Relaxed surfaces of HgTi2O5 (P-1)

Miller indices refer to the conventional cell with roughly a = 6.4 Å, b = 3.7 Å, c = 8.7 Å, alpha = 85.2°, beta = 93.9°, gamma = 89.1°. A slab's termination, or an adsorbate's site, needn't be the most stable one. Unless it was free, the lattice is the bulk crystal's, which may come from another functional.

A (100) slab (4 Hg, 20 O and 8 Ti atoms), relaxed in r2SCAN:
32
Lattice="3.754 0 0 -0.7412 8.6421 0 0 0 26.657" pbc="T T F"
O 0.182 5.792 7.264
Hg 1.469 4.32 7.637
O 2.049 7.891 7.828
O 2.782 2.86 7.98
Ti 0.162 7.394 8.129
O 0.91 0.813 8.213
Ti 2.794 1.142 8.534
O 0.188 6.992 9.848
O 2.785 1.06 10.375
O 0.159 4.783 11.514
Ti 0.165 6.586 11.642
O 2.065 7.05 11.823
Ti 2.817 0.411 12.048
Hg 1.493 3.421 12.078
O 0.931 0.047 12.37
O 2.83 2.149 12.873
O 0.183 6.493 13.784
O 2.082 8.595 14.287
Hg 1.52 5.221 14.579
Ti 0.196 8.231 14.609
O 0.948 1.592 14.834
Ti 2.847 2.057 15.015
O 2.854 3.859 15.143
O 0.228 7.582 16.282
O 2.825 1.651 16.809
Ti 0.218 7.5 18.123
O 2.102 7.829 18.444
Ti 2.85 1.248 18.528
O 0.231 5.782 18.677
O 0.963 0.751 18.829
Hg 1.544 4.322 19.021
O 2.831 2.85 19.394

A (01-1) slab (8 Hg, 40 O and 16 Ti atoms), relaxed in r2SCAN:
64
Lattice="6.4189 0 0 -0.5129 9.7278 0 0 0 27.6603" pbc="T T F"
O 4.928 2.613 7.379
O 1 1.428 8.006
O 4.162 5.488 8.149
O 3.673 0.185 8.22
Ti 5.327 1.065 8.203
Hg 4.887 7.325 8.289
O 5.845 9.061 8.255
O 0.329 4.164 8.738
Ti 4.665 3.876 8.754
Ti 1.428 9.583 8.799
O 2.938 3.255 9.149
Hg 1.114 5.969 9.105
O 1.678 7.845 9.35
Ti 1.311 2.662 9.376
O 5.518 1.954 9.788
O 1.802 0.805 10.342
O 4.893 4.301 10.699
O 1.033 3.065 11.308
O 4.357 7.194 11.37
Ti 5.297 2.584 11.629
O 0.423 5.842 11.908
Hg 4.91 9.02 11.943
O 3.702 1.912 11.969
Ti 4.726 5.575 12.096
Ti 1.931 1.358 12.243
O 6.254 1.056 12.416
O 2.961 5.006 12.436
Hg 1.22 7.612 12.433
Ti 1.359 4.338 12.73
O 1.776 9.453 12.961
O 5.629 3.816 13.074
O 1.764 2.577 13.693
O 4.96 6.113 13.968
O 1.094 4.873 14.586
O 4.435 8.964 14.7
Ti 5.365 4.351 14.93
Hg 5.504 1.077 15.227
O 3.762 3.683 15.224
O 0.47 7.634 15.244
Ti 4.793 7.332 15.417
Ti 1.998 3.115 15.564
O 3.022 6.777 15.692
Hg 1.301 9.398 15.718
O -0.118 2.848 15.752
Ti 1.427 6.106 16.031
O 2.367 1.496 16.29
O 5.691 5.624 16.352
O 1.831 4.389 16.961
O 4.922 7.884 17.318
O 1.206 6.736 17.872
O 5.046 0.845 18.311
Ti 5.413 6.027 18.285
O 3.786 5.435 18.511
Hg 5.61 2.721 18.555
O -0.024 4.526 18.923
Ti 2.059 4.814 18.906
Ti 4.783 8.835 18.861
Hg 1.837 1.365 19.371
O 3.051 8.505 19.44
O 0.366 9.356 19.405
O 2.562 3.201 19.512
Ti 1.397 7.624 19.457
O 5.724 7.262 19.654
O 1.796 6.077 20.281
